Relaxed crystal structures

MoSnB (Cmcm), relaxed in r2SCAN:
{"group": "Cmcm", "cell": {"a": 3.144, "b": 18.937, "c": 3.076}, "sites": [["Mo", "4c", 0, 0.4359, 0.25], ["Sn", "4c", 0, 0.1739, 0.25], ["B", "4c", 0, 0.0256, 0.25]]}

Mo4GaB4 (P-4m2), relaxed in r2SCAN:
{"group": "P-4m2", "cell": {"a": 3.137, "c": 19.601}, "sites": [["Mo", "2g", 0, 0.5, 0.0457], ["Mo", "2e", 0, 0, 0.1698], ["Mo", "2f", 0.5, 0.5, 0.2603], ["Mo", "2g", 0, 0.5, 0.3854], ["B", "2g", 0, 0.5, 0.9186], ["B", "2f", 0.5, 0.5, 0.1337], ["B", "2e", 0, 0, 0.2975], ["B", "2g", 0, 0.5, 0.6533], ["Ga", "2g", 0, 0.5, 0.5348]]}

MoBAs (Pmma), relaxed in r2SCAN:
{"group": "Pmma", "cell": {"a": 3.079, "b": 3.179, "c": 8.523}, "sites": [["Mo", "2e", 0.25, 0, 0.146], ["B", "2f", 0.25, 0.5, 0.9482], ["As", "2f", 0.25, 0.5, 0.6708]]}

MoBAs (Cmmm), relaxed in r2SCAN:
{"group": "Cmmm", "cell": {"a": 3.082, "b": 17.455, "c": 3.185}, "sites": [["Mo", "4j", 0, 0.3215, 0.5], ["As", "4i", 0, 0.0902, 0], ["B", "4i", 0, 0.2249, 0]]}

Mo5InB5 (Cmcm), relaxed in r2SCAN:
{"group": "Cmcm", "cell": {"a": 3.114, "b": 53.158, "c": 3.092}, "sites": [["Mo", "4c", 0, 0.4771, 0.25], ["Mo", "4c", 0, 0.057, 0.25], ["Mo", "4c", 0, 0.6033, 0.25], ["Mo", "4c", 0, 0.8635, 0.25], ["Mo", "4c", 0, 0.1823, 0.25], ["B", "4c", 0, 0.0097, 0.25], ["B", "4c", 0, 0.4297, 0.25], ["B", "4c", 0, 0.9104, 0.25], ["B", "4c", 0, 0.6508, 0.25], ["B", "4c", 0, 0.3306, 0.25], ["In", "4c", 0, 0.2773, 0.25]]}

MoInB (Cmmm), relaxed in r2SCAN:
{"group": "Cmmm", "cell": {"a": 3.052, "b": 18.932, "c": 3.1}, "sites": [["Mo", "4i", 0, 0.1851, 0], ["In", "4j", 0, 0.4248, 0.5], ["B", "4j", 0, 0.2756, 0.5]]}

Mo5InB5 (Cmmm), relaxed in r2SCAN:
{"group": "Cmmm", "cell": {"a": 3.098, "b": 52.707, "c": 3.12}, "sites": [["Mo", "4i", 0, 0.2269, 0], ["Mo", "4j", 0, 0.3075, 0.5], ["Mo", "4i", 0, 0.354, 0], ["Mo", "4j", 0, 0.1125, 0.5], ["Mo", "4j", 0, 0.4338, 0.5], ["B", "4j", 0, 0.2598, 0.5], ["B", "4i", 0, 0.1792, 0], ["B", "4j", 0, 0.1598, 0.5], ["B", "4i", 0, 0.4018, 0], ["B", "4i", 0, 0.0794, 0], ["In", "4i", 0, 0.0269, 0]]}

Mo6TlB6 (P-4m2), relaxed in r2SCAN:
{"group": "P-4m2", "cell": {"a": 3.112, "c": 31.105}, "sites": [["Mo", "2g", 0, 0.5, 0.029], ["Mo", "2e", 0, 0, 0.1074], ["Mo", "2f", 0.5, 0.5, 0.1654], ["Mo", "2g", 0, 0.5, 0.2444], ["Mo", "2g", 0, 0.5, 0.699], ["Mo", "2f", 0.5, 0.5, 0.3791], ["B", "2g", 0, 0.5, 0.9483], ["B", "2f", 0.5, 0.5, 0.0848], ["B", "2e", 0, 0, 0.1881], ["B", "2g", 0, 0.5, 0.7789], ["B", "2g", 0, 0.5, 0.3254], ["B", "2e", 0, 0, 0.3571], ["Tl", "2e", 0, 0, 0.4517]]}

Mo5B5Sb (Cmmm), relaxed in r2SCAN:
{"group": "Cmmm", "cell": {"a": 3.115, "b": 55.626, "c": 3.132}, "sites": [["Mo", "4i", 0, 0.2282, 0], ["Mo", "4j", 0, 0.3042, 0.5], ["Mo", "4i", 0, 0.3481, 0], ["Mo", "4j", 0, 0.12, 0.5], ["Mo", "4j", 0, 0.4241, 0.5], ["B", "4j", 0, 0.2592, 0.5], ["B", "4i", 0, 0.1832, 0], ["B", "4j", 0, 0.1648, 0.5], ["B", "4i", 0, 0.3933, 0], ["B", "4i", 0, 0.0894, 0], ["Sb", "4i", 0, 0.041, 0]]}

MoBSb (C2/m), relaxed in r2SCAN:
{"group": "C2/m", "cell": {"a": 22.167, "b": 3.069, "c": 3.054, "beta": 94.05}, "sites": [["Mo", "4i", 0.0558, 0, 0.275], ["B", "4i", 0.4777, 0, 0.2409], ["Sb", "4i", 0.3345, 0, 0.713]]}

Mo6CdB6 (I-4m2), relaxed in r2SCAN:
{"group": "I-4m2", "cell": {"a": 3.109, "c": 59.824}, "sites": [["Mo", "4f", 0, 0.5, 0.0151], ["Mo", "4e", 0, 0, 0.0559], ["Mo", "4e", 0, 0, 0.4139], ["Mo", "4f", 0, 0.5, 0.1272], ["Mo", "4f", 0, 0.5, 0.8434], ["Mo", "4e", 0, 0, 0.3029], ["B", "4f", 0, 0.5, 0.9731], ["B", "4e", 0, 0, 0.4559], ["B", "4e", 0, 0, 0.0979], ["B", "4f", 0, 0.5, 0.8849], ["B", "4f", 0, 0.5, 0.1693], ["B", "4e", 0, 0, 0.1859], ["Cd", "4e", 0, 0, 0.2316]]}

MoHgB (Imma), relaxed in r2SCAN:
{"group": "Imma", "cell": {"a": 3.037, "b": 3.072, "c": 18.575}, "sites": [["Mo", "4e", 0, 0.25, 0.1843], ["Hg", "4e", 0, 0.25, 0.5691], ["B", "4e", 0, 0.25, 0.7244]]}

MoHgB (Imma), relaxed in PBE0:
{"group": "Imma", "cell": {"a": 3.029, "b": 3.058, "c": 18.512}, "sites": [["Mo", "4e", 0, 0.25, 0.1846], ["Hg", "4e", 0, 0.25, 0.5702], ["B", "4e", 0, 0.25, 0.7237]]}

Mo9HgB9 (Imma), relaxed in r2SCAN:
{"group": "Imma", "cell": {"a": 3.105, "b": 3.114, "c": 86.196}, "sites": [["Mo", "4e", 0, 0.25, 0.2358], ["Mo", "4e", 0, 0.25, 0.7149], ["Mo", "4e", 0, 0.25, 0.3134], ["Mo", "4e", 0, 0.25, 0.8343], ["Mo", "4e", 0, 0.25, 0.6374], ["Mo", "4e", 0, 0.25, 0.1164], ["Mo", "4e", 0, 0.25, 0.9121], ["Mo", "4e", 0, 0.25, 0.4326], ["Mo", "4e", 0, 0.25, 0.0393], ["B", "4e", 0, 0.25, 0.744], ["B", "4e", 0, 0.25, 0.2067], ["B", "4e", 0, 0.25, 0.8052], ["B", "4e", 0, 0.25, 0.3425], ["B", "4e", 0, 0.25, 0.1455], ["B", "4e", 0, 0.25, 0.6082], ["B", "4e", 0, 0.25, 0.4037], ["B", "4e", 0, 0.25, 0.9414], ["B", "4e", 0, 0.25, 0.5473], ["Hg", "4e", 0, 0.25, 0.5147]]}

Mo5InB5 (I-4m2), relaxed in r2SCAN:
{"group": "I-4m2", "cell": {"a": 3.116, "c": 105.372}, "sites": [["Mo", "4f", 0, 0.5, 0.0085], ["Mo", "4e", 0, 0, 0.0317], ["Mo", "4e", 0, 0, 0.4512], ["Mo", "4f", 0, 0.5, 0.0719], ["Mo", "4f", 0, 0.5, 0.911], ["Mo", "4e", 0, 0, 0.3878], ["Mo", "4e", 0, 0, 0.1293], ["Mo", "4f", 0, 0.5, 0.8474], ["Mo", "4f", 0, 0.5, 0.1693], ["Mo", "4e", 0, 0, 0.1925], ["B", "4f", 0, 0.5, 0.9847], ["B", "4e", 0, 0, 0.475], ["B", "4e", 0, 0, 0.0555], ["B", "4f", 0, 0.5, 0.9348], ["B", "4f", 0, 0.5, 0.0957], ["B", "4e", 0, 0, 0.1055], ["B", "4e", 0, 0, 0.364], ["B", "4f", 0, 0.5, 0.1457], ["B", "4f", 0, 0.5, 0.8236], ["B", "4e", 0, 0, 0.3142], ["In", "4e", 0, 0, 0.2883], ["In", "4e", 0, 0, 0.2608]]}
